Relaxed crystal structures

TiCrB (P-62m), relaxed in r2SCAN:
{"group": "P-62m", "cell": {"a": 6.126, "c": 3.082}, "sites": [["Cr", "3f", 0.2531, 0, 0], ["Ti", "3g", 0.5966, 0, 0.5], ["B", "2c", "1/3", "2/3", 0], ["B", "1b", 0, 0, 0.5]]}

TiCrB (P-62m), no spin, relaxed in r2SCAN:
{"group": "P-62m", "cell": {"a": 6.011, "c": 3.124}, "sites": [["Cr", "3f", 0.2525, 0, 0], ["Ti", "3g", 0.599, 0, 0.5], ["B", "2c", "1/3", "2/3", 0], ["B", "1b", 0, 0, 0.5]]}

Ti3Mn3BP2 (P-62m), no spin, relaxed in r2SCAN:
{"group": "P-62m", "cell": {"a": 6.169, "c": 3.154}, "sites": [["Mn", "3f", 0.2409, 0, 0], ["Ti", "3g", 0.6098, 0, 0.5], ["P", "2c", "1/3", "2/3", 0], ["B", "1b", 0, 0, 0.5]]}

Ti2WN3 (P-62m), relaxed in r2SCAN:
{"group": "P-62m", "cell": {"a": 4.961, "c": 2.756}, "sites": [["W", "1a", 0, 0, 0], ["Ti", "2c", "1/3", "2/3", 0], ["N", "3g", 0.3286, 0, 0.5]]}

Ti2MoN3 (P-62m), relaxed in r2SCAN:
{"group": "P-62m", "cell": {"a": 4.963, "c": 2.74}, "sites": [["Mo", "1a", 0, 0, 0], ["Ti", "2c", "1/3", "2/3", 0], ["N", "3g", 0.3335, 0, 0.5]]}

Ti3Cr3Si2B (P-62m), relaxed in r2SCAN:
{"group": "P-62m", "cell": {"a": 6.494, "c": 3.176}, "sites": [["Cr", "3f", 0.238, 0, 0], ["Ti", "3g", 0.6089, 0, 0.5], ["Si", "2c", "1/3", "2/3", 0], ["B", "1b", 0, 0, 0.5]]}
